Relaxed structures: amorphous SiO2/HfO2 with an oxide layer of 75% Na and 25% Zr

Each slab has the added oxide between SiO2 below and HfO2 above. Learned potentials melted, quenched and relaxed it. DFT then relaxed only its middle, for up to 12 steps.

A slab (Hf24Na6O103Si24Zr2), relaxed in r2SCAN:
159
Lattice="10.5 0 0 0 10.5 0 0 0 29" pbc="T T F"
O 10.183 8.895 5.385
O 0.717 1.18 5.608
O 10.373 3.712 5.733
O 9.416 6.224 5.656
O 7.665 4.291 6.005
O 4.187 0.811 6.102
O 5.076 3.48 6.148
Si 0.645 10.102 6.08
Si 9.2 7.764 6.151
O 7.568 8.087 6.204
O 2.205 9.547 6.235
O 2.51 2.918 6.284
Si 9.216 4.729 6.309
Si 0.905 2.618 6.41
O 4.89 8.663 6.558
Si 3.995 2.358 6.676
O 5.842 6.102 6.715
Si 6.223 4.49 6.753
Si 3.746 9.859 6.776
Si 6.169 7.696 7.013
O 10.27 10.38 7.413
O 9.73 7.758 7.685
O 9.373 4.705 7.94
O 0.59 2.769 8.03
O 4.166 2.169 8.297
O 6.368 3.982 8.281
Si 9.988 9.17 8.427
O 3.679 10.112 8.396
O 6.127 0.39 8.578
O 6.428 7.874 8.637
Si 10.389 3.931 8.952
O 0.977 9.071 9.047
Si 4.596 0.791 9.059
O 8.571 9.499 9.104
Na 3.141 6.396 9.187
O 0.882 5.003 9.693
O 5.384 5.793 9.707
Si 7.301 10.424 9.663
Si 6.002 4.284 9.807
Si 5.851 7.314 10.018
O 9.694 3.168 10.174
O 7.863 1.31 10.266
O 4.419 8.068 10.253
O 4.731 3.464 10.398
O 4.38 0.562 10.636
O 7.311 3.951 10.643
Si 1.295 8.851 10.715
O 6.422 9.585 10.737
O 1.406 7.216 10.838
Si 8.35 2.712 10.986
Si 4.371 9.477 11.137
Si 1.31 5.621 11.159
O 2.823 5.067 11.331
O 6.797 7.206 11.302
O 2.679 9.402 11.373
O 0.053 9.501 11.582
Si 4.061 4.073 11.75
O 5.216 4.953 12.44
O 8.433 2.49 12.531
O 0.444 5.381 12.495
Si 6.649 8.345 12.48
O 3.572 2.803 12.626
O 5.085 9.089 12.598
O 8.047 9.188 12.625
Si 9.643 9.178 12.932
Na 6.795 1.048 13.06
O 10.225 7.74 13.329
O 6.562 7.378 13.801
Si 0.231 6.309 13.867
Na 3.341 8.51 14.013
O 9.735 10.163 14.23
Si 3.756 2.78 14.251
Na 8.733 3.629 14.341
Hf 5.602 5.675 14.254
O 3.829 4.406 14.576
O 1.644 6.526 14.638
O 5.082 1.963 14.7
O 9.606 5.692 14.816
O 2.475 2.162 14.997
O 7.227 0.243 15.171
O 7.056 4.999 15.311
O 4.381 6.798 15.4
Si 8.652 10.041 15.519
O 8.515 8.439 15.785
O 4.331 9.563 15.799
Hf 2.753 5.499 16.033
Hf 5.507 0.633 16.244
Zr 8.234 6.52 16.158
O 1.299 4.275 16.7
O 9.28 0.269 16.801
Hf 2.127 2.48 16.922
O 3.9 4.044 17.031
Zr 4.799 8.046 17.039
Na 1.045 9 17.049
O 3.89 1.327 17.426
O 6.401 6.74 17.421
O 3.019 6.851 17.538
O 6.141 9.663 17.574
O 1.196 0.882 17.652
O 9.349 6.315 17.753
O 6.303 1.892 17.975
Hf 4.593 3.09 18.498
Hf 9.891 0.532 18.698
O 9.195 2.56 18.699
Na 0.047 4.448 18.658
O 10.048 9.038 18.833
O 2.586 9.11 18.861
O 2.687 2.721 19.016
O 6.214 4.154 19.172
O 4.933 8.071 19.221
Hf 2.688 0.577 19.29
Hf 6.29 6.339 19.444
Hf 7.457 2.543 19.456
Hf 9.511 7.294 19.521
Hf 6.276 9.643 19.527
Hf 2.834 7.238 19.557
O 7.568 8.133 19.604
O 0.978 6.393 19.848
O 7.884 0.516 19.898
O 4.621 0.419 20.026
O 4.335 5.805 20.018
O 0.894 0.578 20.112
O 8.118 5.72 20.094
O 2.744 1.912 21.684
O 6.243 1.909 21.685
O 9.749 1.914 21.686
O 2.742 7.161 21.683
O 6.247 7.158 21.681
O 9.754 7.163 21.684
O 2.74 4.634 21.881
O 6.242 4.631 21.878
O 9.744 4.634 21.878
O 2.745 9.884 21.884
O 6.244 9.881 21.878
O 9.746 9.884 21.883
Hf 0.995 0.499 22.171
Hf 4.493 0.497 22.169
Hf 7.993 0.496 22.17
Hf 4.491 5.746 22.163
Hf 7.992 5.746 22.165
Hf 0.993 5.751 22.167
Hf 2.74 3.161 23.27
Hf 6.24 3.16 23.269
Hf 9.743 3.163 23.27
Hf 2.744 8.41 23.27
Hf 6.244 8.408 23.267
Hf 9.746 8.412 23.272
O 0.993 1.869 23.643
O 4.492 1.864 23.643
O 7.989 1.865 23.641
O 0.993 7.117 23.643
O 4.495 7.113 23.636
O 7.994 7.115 23.637
O 0.989 4.311 23.696
O 4.492 4.306 23.691
O 7.992 4.307 23.692
O 0.996 9.56 23.7
O 4.495 9.554 23.695
O 7.992 9.556 23.695

A slab (Hf24Na6O103Si24Zr2), relaxed in r2SCAN:
159
Lattice="10.5 0 0 0 10.5 0 0 0 29" pbc="T T F"
O 1.71 0.561 5.491
O 2.025 3.406 5.618
O 8.828 3.955 5.929
O 2.77 6.049 5.881
O 9.518 6.581 5.871
O 4.935 7.755 5.994
O 2.35 8.626 5.999
O 10.242 9.147 5.965
Si 1.447 2 6.212
O 10.325 1.927 6.335
Si 1.227 9.735 6.334
O 7.623 1.511 6.439
Si 3.375 7.465 6.449
O 7.717 8.217 6.545
Si 2.111 4.739 6.595
Si 8.882 2.516 6.707
Si 9.522 5.212 6.713
Si 9.323 7.994 6.653
Si 6.15 8.318 6.965
O 0.576 4.932 7.093
O 5.924 9.937 7.058
Si 6.875 0.625 7.606
O 2.175 1.933 7.669
O 3.033 4.495 7.89
O 1.116 10.161 7.924
O 8.635 5.38 8.081
O 3.365 7.484 8.075
O 9.944 7.774 8.159
O 8.842 2.826 8.304
O 5.944 7.46 8.345
O 8.086 10.448 8.451
O 5.98 1.523 8.598
Si 1.67 0.915 8.821
Si 8.258 4.146 9.056
Si 4.543 7.228 9.164
O 6.67 3.954 9.279
Si 3.388 4.43 9.449
Si 5.814 2.652 9.712
O 4.28 3.125 9.74
O 8.096 7.887 9.82
Si 9.778 7.893 9.781
Si 8.068 9.528 9.817
O 2.753 0.277 9.863
O 0.786 1.854 9.851
O 4.239 5.776 9.858
O 9.643 9.583 10.312
O 2.065 4.218 10.384
O 9.004 4.389 10.44
O 4.605 8.295 10.381
O 0.244 7.069 10.645
O 6.796 9.923 10.724
Si 1.396 2.862 10.992
O 6.325 2.066 11.106
Si 5.458 9.268 11.377
Si 3.01 0.491 11.46
O 4.525 0.04 11.76
O 2.582 2.053 11.801
O 0.196 3.236 12.017
Si 9.26 4.023 11.973
O 2.081 10.116 12.441
Na 10.102 10.405 12.381
Si 6.495 2.664 12.617
O 8.049 3.189 12.583
Na 5.382 5.987 12.597
Na 0.794 6.738 12.648
O 5.871 8.34 12.638
O 5.296 3.747 12.779
O 9.327 5.375 12.849
O 6.47 1.645 13.832
O 0.629 8.782 13.815
Si 1.902 9.835 14.078
Zr 3.939 3.537 14.431
Si 8.794 5.652 14.384
O 7.283 6.272 14.446
Zr 6.713 8.41 14.464
O 8.603 9.014 14.472
O 4.214 5.534 14.683
O 1.348 0.653 14.794
O 9.91 6.766 14.809
O 3.124 9.067 14.775
Si 10.018 8.38 14.947
O 5.84 10.021 15.148
O 3.868 1.694 15.316
O 2.115 3.576 15.271
O 9.001 4.343 15.284
Hf 5.948 1.545 15.802
O 5.507 3.603 15.793
O 5.622 7.677 16.041
Hf 5.496 5.624 16.23
O 0.062 8.819 16.348
Hf 1.946 1.871 16.38
Hf 4.326 9.324 16.423
Na 1.934 5.459 16.528
O 7.421 1.742 17.122
Hf 9.342 4.332 17.238
O 2.612 10.279 17.2
O 5.077 0.469 17.324
O 7.298 5.297 17.4
O 0.241 0.926 17.517
O 10.371 5.926 17.491
O 4.038 5.854 17.562
O 0.518 3.304 17.657
Hf 0.757 9.55 18.035
O 3.073 2.211 18.075
O 1.863 7.897 18.518
O 4.347 8.756 18.471
Hf 3.693 0.532 18.884
O 8.722 3.295 18.996
O 9.852 8.555 19.034
Hf 7.131 1.719 19.079
Hf 10.48 1.975 19.18
O 6.004 3.328 19.218
Hf 3.645 7.027 19.17
Hf 7.094 4.94 19.337
Hf 0.205 6.788 19.263
Na 3.773 3.871 19.374
Na 7.65 8.649 19.625
O 1.696 0.461 19.698
O 8.915 0.775 19.708
O 5.556 0.592 19.801
O 2.019 5.778 19.8
O 8.902 5.853 19.798
O 5.448 5.997 19.795
O 0.183 1.955 21.406
O 3.689 1.951 21.412
O 7.189 1.958 21.418
O 0.188 7.201 21.403
O 3.698 7.199 21.408
O 7.204 7.206 21.412
O 0.193 4.672 21.604
O 3.694 4.672 21.608
O 7.193 4.678 21.614
O 0.191 9.927 21.596
O 3.696 9.924 21.6
O 7.194 9.928 21.607
Hf 1.942 0.539 21.885
Hf 5.444 0.542 21.898
Hf 8.942 0.546 21.892
Hf 1.943 5.785 21.89
Hf 5.444 5.79 21.897
Hf 8.946 5.794 21.893
Hf 0.19 3.202 22.996
Hf 3.69 3.201 23
Hf 7.191 3.208 23.004
Hf 0.194 8.455 22.986
Hf 3.696 8.453 22.99
Hf 7.199 8.456 22.996
O 1.934 1.905 23.361
O 5.437 1.908 23.374
O 8.942 1.913 23.37
O 1.941 4.349 23.424
O 5.438 4.351 23.428
O 8.943 4.356 23.425
O 1.944 7.158 23.356
O 5.449 7.159 23.366
O 8.954 7.162 23.368
O 1.945 9.599 23.411
O 5.444 9.599 23.42
O 8.947 9.606 23.418

A slab (Hf24Na6O103Si24Zr2), relaxed in r2SCAN:
159
Lattice="10.5 0 0 0 10.5 0 0 0 29" pbc="T T F"
O 8.546 9.016 5.417
O 9.991 1.163 5.614
O 8.214 6.169 5.647
O 1.482 3.083 6.043
O 9.409 3.753 6.06
O 6.736 4.058 6.243
Si 7.879 7.685 6.181
Si 9.007 10.452 6.169
O 2.165 5.665 6.326
O 6.249 7.796 6.336
O 7.59 0.715 6.386
Si 10.462 2.546 6.404
Si 8.198 4.75 6.49
O 3.49 7.952 6.63
O 4.088 3.887 6.663
Si 2.477 4.132 6.811
O 5.176 10.099 6.852
Si 4.969 8.501 7.074
Si 2.273 7.023 7.224
Si 5.566 3.624 7.292
O 0.841 7.789 7.274
Si 6.334 0.602 7.404
O 9.816 9.944 7.494
O 5.664 2.043 7.604
O 8.616 7.689 7.619
O 10.492 2.224 7.986
Si 10.016 8.405 7.995
O 8.33 4.993 8.107
O 2.137 4.033 8.396
O 5.89 4.426 8.69
O 2.608 6.528 8.749
O 4.992 8.235 8.663
O 6.987 0.029 8.769
Si 7.31 4.896 9.371
O 4.208 0.224 9.486
Si 0.132 1.679 9.518
Si 2.231 5.184 9.543
O 10.172 8.131 9.565
O 1.027 0.361 9.848
Si 4.197 9.198 9.77
O 9.095 1.373 9.897
Si 7.834 0.394 10.072
O 2.612 8.804 10.216
Na 4.467 2.165 10.315
O 0.791 5.28 10.338
O 7.141 6.259 10.283
O 7.795 3.796 10.444
O 0.796 2.74 10.562
O 3.357 4.751 10.65
O 8.365 9.564 10.794
O 6.772 1.1 11.014
Si 9.589 8.558 10.998
Si 1.689 9.882 10.978
O 4.981 8.638 11.08
Si 0.576 4.085 11.449
O 0.406 9.14 11.765
Si 7.452 6.633 11.854
O 8.912 7.393 11.92
Si 8.062 3.839 12.055
O 2.482 0.098 12.229
O 9.677 3.826 12.212
Si 3.305 4.961 12.315
Si 4.739 7.827 12.421
O 4.848 1.089 12.549
O 3.67 6.591 12.488
Si 6.466 1.306 12.579
O 1.701 4.451 12.583
O 7.632 5.262 12.687
O 6.279 7.344 12.721
O 7.005 2.849 12.761
Si 3.784 0.06 13.234
O 4.165 4.056 13.246
O 4.237 8.977 13.485
O 7.162 0.433 13.679
Na 0.137 7.994 14.035
Na 2.275 2.699 14.41
Na 6.035 4.335 14.564
O 3.546 0.635 14.709
O 8.663 3.088 14.953
O 10.367 6.236 15.383
Na 7.672 8.369 15.404
O 9.233 10.196 15.377
Zr 7.936 1.245 15.473
Na 3.382 8.632 15.763
O 1.181 8.699 15.838
Hf 9.056 4.784 15.91
O 7.361 6.039 15.892
O 6.14 2.442 16.054
O 0.973 1.534 16.221
O 6.45 10.264 16.298
Hf 4.74 0.969 16.395
Hf 0.281 10.196 16.573
O 0.221 4.271 16.951
Zr 1.181 6.311 17.032
O 3.284 1.839 17.445
O 8.347 1.505 17.483
O 2.814 7.373 17.454
O 4.179 9.854 17.516
O 2.56 4.635 17.648
Hf 1.436 2.833 17.698
O 8.108 4.462 17.685
O 7.864 8.129 17.681
Hf 6.937 6.214 17.923
Hf 6.88 2.927 18.1
O 5.436 7.566 18.304
Hf 6.316 9.505 18.268
O 5.645 1.287 18.424
O 0.033 6.957 18.435
O 10.107 9.849 18.448
O 5.575 4.57 18.47
O 0.315 2.071 19.073
Hf 3.625 8.165 19.129
Hf 3.814 0.797 19.309
Hf 9.188 1.069 19.327
Hf 3.721 4.598 19.261
Hf 9.152 8.076 19.267
O 2.891 2.794 19.711
O 7.866 6.512 19.684
O 2.478 9.816 19.686
O 7.857 9.836 19.705
O 7.79 2.542 19.787
O 2.924 6.321 19.812
O 5.055 9.685 19.807
O 3.842 1.033 21.406
O 9.095 1.036 21.415
O 3.841 4.537 21.408
O 9.091 4.538 21.415
O 3.843 8.036 21.406
O 9.094 8.034 21.413
O 1.315 1.04 21.606
O 6.567 1.042 21.605
O 1.313 4.54 21.603
O 6.566 4.542 21.606
O 1.316 8.039 21.605
O 6.567 8.042 21.608
Hf 2.429 2.791 21.89
Hf 7.681 2.791 21.898
Hf 2.43 6.29 21.891
Hf 7.682 6.291 21.9
Hf 2.431 9.79 21.891
Hf 7.683 9.791 21.899
Hf 5.094 1.039 22.991
Hf 10.347 1.04 22.998
Hf 5.094 4.54 22.992
Hf 10.347 4.54 22.997
Hf 5.094 8.04 22.993
Hf 10.346 8.039 22.997
O 0.992 2.791 23.419
O 3.799 2.788 23.361
O 6.24 2.79 23.419
O 9.051 2.791 23.371
O 0.994 6.289 23.418
O 3.801 6.291 23.363
O 6.241 6.29 23.42
O 9.052 6.292 23.373
O 0.993 9.791 23.418
O 3.801 9.788 23.364
O 6.241 9.792 23.419
O 9.053 9.787 23.372

A slab (Hf24Na6O103Si24Zr2), relaxed in r2SCAN:
159
Lattice="10.5 0 0 0 10.5 0 0 0 29" pbc="T T F"
O 1.194 2.421 5.434
O 9.444 0.815 5.793
O 1.853 4.984 5.816
O 3.773 2.955 5.859
O 1.628 7.661 5.912
O 3.962 6.274 6.138
O 5.391 8.342 6.068
O 7.312 9.922 6.092
O 5.031 0.62 6.208
Si 2.246 3.444 6.151
O 1.341 10.381 6.212
Si 0.433 1.247 6.255
O 9.752 8.802 6.382
Si 2.404 6.354 6.506
O 6.418 5.698 6.639
Si 0.856 8.887 6.65
Si 8.786 10.09 6.645
Si 5.823 9.786 6.681
Si 4.861 2.137 6.766
O 6.269 3.005 6.778
Si 5.295 6.881 6.781
Si 6.443 4.4 7.631
O 0.125 1.775 7.759
O 2.088 3.343 7.75
O 2.34 6.485 8.136
O 1.108 8.76 8.247
O 4.353 1.982 8.317
O 5.719 9.681 8.31
O 8.699 10.322 8.26
O 5.27 7.155 8.383
O 5.158 4.375 8.626
Si 0.986 2.712 8.739
O 7.704 4.504 8.662
Si 1.553 7.498 9.149
Si 5.941 8.342 9.239
O 0.121 3.906 9.386
Si 4.545 3.12 9.504
O 7.537 8.376 9.526
O 0.321 6.601 9.678
Si 8.138 9.889 9.678
O 1.4 1.699 9.932
O 7.031 0.549 9.968
O 3.284 3.705 10.31
Si 7.833 4.594 10.252
Si 0.178 5.166 10.384
O 2.313 8.073 10.438
O 5.47 2.453 10.749
O 7.935 3.047 10.726
O 5.22 8.565 10.676
O 9.17 5.179 10.947
O 6.632 5.467 10.865
O 9.149 9.963 10.929
Si 6.961 1.789 10.957
Si 1.259 1.35 11.509
O 1.271 4.861 11.524
O 1.74 10.338 11.741
Si 2.624 3.946 11.817
Si 2.019 8.749 11.901
O 10.228 1.525 12.095
Si 9.071 0.368 12.304
O 2.149 2.44 12.295
O 8.02 7.217 12.302
Si 5.037 8.43 12.29
O 7.629 1.223 12.36
Si 6.831 6.104 12.385
O 5.46 6.934 12.742
O 0.856 7.995 12.714
O 3.455 8.605 12.683
Na 9.031 3.746 12.876
O 3.499 4.62 12.917
O 5.932 9.51 13.134
Na 5.293 3.433 13.264
O 6.98 4.898 13.412
O 9.335 9.926 13.546
Zr 9.426 7.739 13.574
O 9.754 5.73 13.842
Na 2.276 6.313 13.913
Si 6.438 9.247 14.71
O 7.673 8.193 14.802
Na 6.125 6.182 15.193
O 5.137 8.439 15.317
O 6.704 0.11 15.581
Hf 9.687 5.479 15.763
O 10.157 7.451 15.769
Na 9.136 9.744 15.828
O 2.332 7.707 15.914
O 0.823 4.399 16.055
O 2.411 0.339 16.241
Hf 3.523 9.216 16.233
O 7.86 4.981 16.467
Hf 1.033 7.598 17.444
O 8.032 2.253 17.538
O 5.401 5.544 17.593
O 5.024 9.743 17.607
Hf 6.782 0.548 17.676
O 5.463 2.34 17.655
Na 6.492 7.687 17.697
O 0.049 9.448 17.667
O 7.891 9.424 17.67
Hf 6.79 3.965 17.814
O 10.298 5.89 17.789
O 0.413 2.307 17.87
Zr 1.377 0.503 17.966
Hf 1.251 4.289 17.996
O 2.561 8.94 18.162
O 2.344 6.122 18.293
O 3.047 3.737 18.706
Hf 4.163 5.692 19.106
O 2.935 0.799 19.217
Hf 9.308 2.276 19.221
Hf 4.312 2.31 19.292
O 8.133 4.194 19.276
Hf 9.138 9.321 19.253
Hf 4.109 9.482 19.345
Hf 9.174 5.989 19.446
O 8.018 7.521 19.407
O 8.108 0.641 19.451
O 4.879 7.576 19.608
O 5.461 0.558 19.75
O 0.167 4.121 19.75
O 0.117 7.627 19.697
O 0.116 0.548 19.758
O 5.424 4.063 19.755
O 4.217 2.339 21.409
O 9.467 2.341 21.407
O 4.215 5.842 21.408
O 9.465 5.842 21.406
O 4.215 9.34 21.407
O 9.466 9.343 21.406
O 1.495 2.333 21.604
O 6.744 2.335 21.604
O 1.494 5.832 21.603
O 6.744 5.833 21.605
O 1.494 9.334 21.603
O 6.744 9.334 21.603
Hf 0.381 0.584 21.892
Hf 5.631 0.583 21.891
Hf 0.381 4.083 21.892
Hf 5.631 4.085 21.893
Hf 0.382 7.584 21.89
Hf 5.631 7.584 21.892
Hf 2.967 2.333 22.994
Hf 8.218 2.334 22.993
Hf 2.966 5.833 22.993
Hf 8.218 5.834 22.991
Hf 2.967 9.332 22.991
Hf 8.217 9.334 22.992
O 1.822 0.583 23.418
O 4.263 0.585 23.364
O 7.072 0.584 23.416
O 9.513 0.589 23.365
O 1.821 4.082 23.418
O 4.262 4.088 23.364
O 7.072 4.083 23.42
O 9.513 4.089 23.362
O 1.822 7.582 23.416
O 4.262 7.588 23.365
O 7.073 7.583 23.417
O 9.513 7.589 23.362

A slab (Hf24Na6O103Si24Zr2), relaxed in r2SCAN:
159
Lattice="10.5 0 0 0 10.5 0 0 0 28" pbc="T T F"
O 4.05 3.231 5.057
O 6.595 4.036 5.13
O 1.349 4.02 5.31
O 7.47 6.649 5.321
O 6.12 1.372 5.467
O 3.249 5.728 5.54
O 5.039 7.69 5.476
Si 5.555 2.891 5.642
O 9.084 4.483 5.729
O 6.96 9.418 5.677
Si 2.902 4.169 5.79
Si 7.578 5.099 5.894
Si 6.583 7.89 5.957
O 8.576 0.774 6.149
Si 0.034 3.964 6.294
Si 3.808 7.034 6.304
Si 7.029 0.372 6.403
O 2.605 8.134 6.414
O 0.534 10.145 6.646
O 0.008 2.388 6.682
Si 9.966 0.881 6.959
O 5.448 2.96 7.248
Si 1.488 8.949 7.3
O 2.979 3.756 7.381
O 6.995 5.216 7.43
O 0.316 5.029 7.486
O 6.71 7.757 7.581
O 4.504 6.445 7.678
O 0.514 7.755 7.856
O 6.599 0.377 8.028
Si 6.077 6.374 8.148
Si 4.164 3.02 8.205
O 2.411 9.719 8.386
O 9.461 0.794 8.488
Si 0.559 6.25 8.497
O 3.743 1.508 8.614
Si 7.901 0.986 9.031
O 1.984 6.037 9.209
Si 2.999 0.304 9.434
O 7.957 2.564 9.466
O 4.68 3.801 9.527
O 6.025 6.138 9.72
O 9.92 6.29 9.652
Na 6.118 9 9.76
O 4.029 9.943 10.34
O 7.577 0.14 10.364
O 1.878 0.87 10.427
O 10.391 2.424 10.613
Si 5.158 4.996 10.581
Si 8.877 2.926 10.802
Si 2.334 6.275 10.779
O 2.538 7.855 11.014
O 3.676 5.473 11.087
O 8.966 4.472 11.203
Si 9.851 5.855 11.229
Si 1.118 1.82 11.5
Si 3.844 8.769 11.501
O 1.014 5.601 11.605
O 5.214 8.014 11.595
O 5.997 4.534 11.817
Si 7.188 0.763 11.87
O 8.147 2.115 12.012
O 5.689 1.091 12.124
Na 4.39 2.825 12.057
O 2.102 2.952 12.088
O 9.208 6.8 12.292
Na 6.914 6.948 12.447
O 0.512 0.93 12.739
O 7.786 10.09 12.826
O 3.386 9.325 12.975
Na 7.598 4.009 13.357
O 2.721 6.281 13.53
Zr 1.8 4.44 13.576
O 10.459 3.264 13.789
Na 4.691 0.466 13.986
Si 10.467 1.681 14.1
Na 10.169 7.704 14.108
O 3.621 3.768 14.252
Zr 3.348 7.879 14.362
Si 8.014 10.219 14.425
O 9.056 0.976 14.587
O 8.312 8.741 15.025
O 6.577 0.034 15.169
O 6.133 4.816 15.178
O 5.202 8.099 15.157
Si 4.862 3.776 15.275
O 1.031 5.159 15.326
O 1.68 8.524 15.276
O 0.967 1.409 15.364
O 5.408 2.254 15.434
Hf 6.66 8.561 16.363
O 4.438 4.27 16.798
Hf 6.505 1.337 16.888
O 7.883 6.696 16.872
O 2.831 6.792 17.025
O 2.854 10.429 17.049
O 8.069 10.499 17.05
O 7.403 3.273 17.191
Hf 6.406 5.203 17.244
Hf 1.337 5.263 17.197
Hf 1.713 8.596 17.213
Hf 1.364 1.4 17.257
O 2.084 3.31 17.333
O 5.597 7.142 17.632
O 5.623 9.937 17.591
O 0.327 7.194 17.725
O 0.425 10.009 17.874
O 10.092 4.81 18.114
O 10.159 1.883 18.216
O 5.023 1.828 18.259
Hf 9.03 6.738 18.492
Hf 4.04 0.021 18.634
Hf 8.818 3.315 18.623
Hf 3.761 3.413 18.58
Hf 9.124 10.472 18.628
Hf 4.003 6.675 18.675
O 5.146 4.96 18.944
O 3.013 8.602 19.009
O 8.271 8.58 19.042
O 2.629 1.558 19.132
O 7.778 5.148 19.082
O 2.555 5.158 19.098
O 7.793 1.542 19.169
O 3.827 3.347 20.765
O 9.076 3.348 20.759
O 3.824 6.845 20.758
O 9.074 6.846 20.753
O 3.829 10.35 20.764
O 9.078 10.351 20.757
O 1.293 6.848 20.947
O 6.544 6.847 20.947
O 1.296 3.348 20.959
O 6.545 3.345 20.957
O 1.299 10.35 20.958
O 6.546 10.346 20.954
Hf 2.413 1.599 21.249
Hf 7.662 1.597 21.242
Hf 2.41 5.099 21.242
Hf 7.66 5.097 21.236
Hf 2.41 8.597 21.24
Hf 7.66 8.596 21.234
Hf 5.074 3.346 22.35
Hf 10.321 3.347 22.347
Hf 5.073 6.844 22.342
Hf 10.321 6.847 22.339
Hf 5.075 10.344 22.349
Hf 10.324 10.346 22.345
O 3.776 1.6 22.728
O 9.025 1.599 22.719
O 3.774 5.1 22.72
O 9.023 5.102 22.715
O 3.776 8.595 22.714
O 9.025 8.598 22.71
O 0.967 1.598 22.772
O 6.219 1.594 22.768
O 0.966 5.1 22.766
O 6.218 5.098 22.764
O 0.968 8.594 22.764
O 6.22 8.593 22.764

A slab (Hf24Na6O103Si24Zr2), relaxed in r2SCAN:
159
Lattice="10.5 0 0 0 10.5 0 0 0 28" pbc="T T F"
O 5.556 5.339 5.163
O 2.915 6.08 5.19
O 3.831 10.454 5.203
O 4.749 7.971 5.284
O 6.627 9.704 5.307
O 1.243 9.675 5.437
O 7.293 3.114 5.715
Si 4.431 6.442 5.669
O 9.223 9.119 5.705
Si 5.069 9.499 5.742
O 1.045 4.351 5.824
O 0.517 7.113 5.822
Si 2.395 0.167 6.001
O 1.891 1.73 6.056
O 9.864 2.401 6.127
Si 1.555 5.878 6.08
Si 6.113 4.17 6.162
Si 0.204 8.68 6.214
Si 7.862 9.688 6.383
Si 0.844 2.901 6.56
O 4.822 3.277 6.634
Si 8.362 2.306 6.693
O 8.015 0.734 6.872
O 4.457 6.346 7.283
O 5.171 9.845 7.341
O 6.718 4.893 7.5
O 2.683 10.059 7.488
O 7.599 8.615 7.598
O 1.917 5.953 7.661
O 0.293 8.938 7.821
Si 4.509 2.993 8.214
O 8.348 3.036 8.164
O 0.941 3.118 8.174
Si 3.371 5.82 8.346
Si 4.021 10.445 8.323
O 3.85 1.557 8.413
Si 7.117 3.914 8.744
O 3.652 4.265 8.763
O 5.887 2.888 9.082
Si 7.211 8.336 9.13
Si 0.477 9.011 9.409
O 5.97 7.252 9.48
O 3.319 6.624 9.716
Si 0.72 3.453 9.814
O 8.28 7.243 9.773
O 4.367 9.857 9.771
O 9.986 10.188 9.884
O 0.009 4.942 9.988
O 0.229 7.569 10.029
O 1.927 9.407 9.964
O 7.289 4.779 10.075
O 7.109 9.634 10.063
O 10.036 2.381 10.165
Si 7.034 6.342 10.349
Si 9.863 0.966 10.882
O 1.915 3.39 10.891
Si 0.193 6.249 10.919
Si 3.235 9.476 10.885
Na 5.076 1.455 11.139
Si 3.172 6.58 11.33
O 8.404 0.819 11.544
Si 7.38 10.042 11.649
O 3.132 0.34 11.743
O 1.618 6.22 11.707
O 3.525 8.134 11.723
O 6.9 6.525 11.952
O 0.441 0.903 12.066
O 3.955 5.45 12.135
O 9.562 6.382 12.113
O 8.243 8.769 12.323
O 6.118 10.495 12.449
Si 8.216 7.178 12.686
Si 1.897 0.675 12.777
Zr 2.523 4.03 12.992
O 2.269 2.056 13.473
O 1.59 9.785 13.502
O 0.844 4.56 13.742
Na 9.851 9.538 13.706
Na 5.125 6.122 14.099
Na 10.279 2.449 14.229
O 8.242 6.824 14.228
Na 6.628 0.878 14.554
Hf 9.995 5.714 14.646
O 3.726 4.156 14.655
O 0.365 7.524 14.728
O 8.883 0.698 14.778
O 8.956 4.078 15.104
O 3.501 7.565 15.103
Zr 1.91 8.746 15.204
O 2.901 10.445 15.732
O 0.282 9.593 16.521
Hf 9.295 0.519 16.61
O 5.254 2.103 16.588
Hf 4.224 3.987 16.571
O 5.242 5.83 16.57
O 0.041 2.288 16.696
O 10.202 5.656 16.723
Na 9.12 7.829 16.704
O 6.877 4.078 16.822
Hf 3.999 7.296 17.02
O 4.941 9.197 17.002
Hf 8.984 3.785 17.075
Hf 3.949 0.623 17.18
O 7.862 9.778 17.203
O 2.884 2.595 17.352
O 2.817 5.421 17.433
O 2.108 7.898 17.424
O 8.182 1.931 17.552
O 7.488 7.304 18.051
Hf 1.038 5.886 18.22
Hf 1.215 2.145 18.311
Hf 6.475 2.5 18.31
Hf 6.55 5.598 18.303
Hf 6.455 9.038 18.322
Hf 1.043 9.336 18.385
O 2.438 0.331 18.506
O 0.262 4.01 18.708
O 10.37 0.523 18.778
O 5.467 0.584 18.773
O 5.089 4.026 18.764
O 5.052 7.386 18.838
O 0.005 7.567 18.834
O 7.949 4.199 18.891
O 1.117 2.272 20.452
O 6.367 2.272 20.45
O 1.119 5.772 20.455
O 6.368 5.773 20.452
O 1.121 9.267 20.457
O 6.369 9.27 20.453
O 3.841 2.28 20.646
O 9.09 2.271 20.645
O 3.839 5.782 20.648
O 9.091 5.775 20.648
O 3.841 9.277 20.648
O 9.093 9.271 20.648
Hf 4.956 0.528 20.934
Hf 10.207 0.522 20.935
Hf 4.956 4.03 20.934
Hf 10.206 4.023 20.935
Hf 4.958 7.529 20.937
Hf 10.21 7.523 20.94
Hf 2.37 2.278 22.036
Hf 7.618 2.271 22.035
Hf 2.37 5.779 22.04
Hf 7.621 5.772 22.037
Hf 2.373 9.276 22.041
Hf 7.622 9.271 22.037
O 1.075 0.528 22.41
O 6.323 0.526 22.409
O 1.074 4.028 22.41
O 6.324 4.026 22.409
O 1.079 7.523 22.416
O 6.329 7.524 22.411
O 3.517 0.529 22.459
O 8.766 0.522 22.459
O 3.517 4.03 22.46
O 8.766 4.02 22.458
O 3.522 7.53 22.467
O 8.771 7.524 22.465
